Relaxed crystal structures

NiP (Pbca), relaxed in r2SCAN+rVV10:
{"group": "Pbca", "cell": {"a": 4.834, "b": 6.86, "c": 5.977}, "sites": [["Ni", "8c", 0.0146, 0.1021, 0.194], ["P", "8c", 0.1749, 0.1132, 0.5576]]}

Ti5O2 (C2/c), relaxed in r2SCAN+rVV10:
{"group": "C2/c", "cell": {"a": 12.961, "b": 5.159, "c": 5.58, "beta": 105.41}, "sites": [["Ti", "4e", 0, 0.096, 0.25], ["Ti", "8f", 0.1027, 0.419, 0.9521], ["Ti", "8f", 0.1991, 0.0832, 0.6531], ["O", "8f", 0.1511, 0.2477, 0.3004]]}

Ti5O2 (C2/m), relaxed in r2SCAN+rVV10:
{"group": "C2/m", "cell": {"a": 5.102, "b": 14.772, "c": 4.765, "beta": 89.82}, "sites": [["Ti", "4i", 0.3358, 0, 0.2633], ["Ti", "8j", 0.328, 0.1986, 0.2672], ["Ti", "8j", 0.3327, 0.399, 0.2661], ["O", "4g", 0, 0.2011, 0], ["O", "4g", 0, 0.3994, 0]]}

Hf6C5 (C2/m), relaxed in r2SCAN+rVV10:
{"group": "C2/m", "cell": {"a": 5.676, "b": 9.811, "c": 5.679, "beta": 109.52}, "sites": [["Hf", "4i", 0.24, 0, 0.7614], ["Hf", "8j", 0.2412, 0.1735, 0.2463], ["C", "2a", 0, 0, 0], ["C", "4g", 0, 0.332, 0], ["C", "4h", 0, 0.1668, 0.5]]}

CrPt5 (Cmmm), relaxed in r2SCAN+rVV10:
{"group": "Cmmm", "cell": {"a": 3.847, "b": 11.775, "c": 3.921}, "sites": [["Cr", "2a", 0, 0, 0], ["Pt", "2c", 0.5, 0, 0.5], ["Pt", "4i", 0, 0.3404, 0], ["Pt", "4j", 0, 0.166, 0.5]]}

Zr7N8 (P-1), relaxed in r2SCAN+rVV10:
{"group": "P-1", "cell": {"a": 5.564, "b": 5.583, "c": 6.449, "alpha": 89.96, "beta": 106.93, "gamma": 99.75}, "sites": [["Zr", "1a", 0, 0, 0], ["Zr", "2i", 0.0048, 0.4983, 0.2575], ["Zr", "2i", 0.4791, 0.2493, 0.8664], ["Zr", "2i", 0.4931, 0.2361, 0.3766], ["N", "2i", 0.2493, 0.3767, 0.0651], ["N", "2i", 0.2591, 0.3923, 0.5633], ["N", "2i", 0.2607, 0.8648, 0.3044], ["N", "2i", 0.2631, 0.869, 0.827]]}

Zr7N8 (C2/m), relaxed in r2SCAN+rVV10:
{"group": "C2/m", "cell": {"a": 11.156, "b": 6.462, "c": 5.567, "beta": 109.94}, "sites": [["Zr", "2b", 0, 0.5, 0], ["Zr", "4e", 0.25, 0.25, 0], ["Zr", "4i", 0.2411, 0, 0.4713], ["Zr", "4h", 0, 0.2445, 0.5], ["N", "4i", 0.1299, 0, 0.7363], ["N", "8j", 0.1299, 0.2645, 0.2623], ["N", "4i", 0.3761, 0, 0.2494]]}
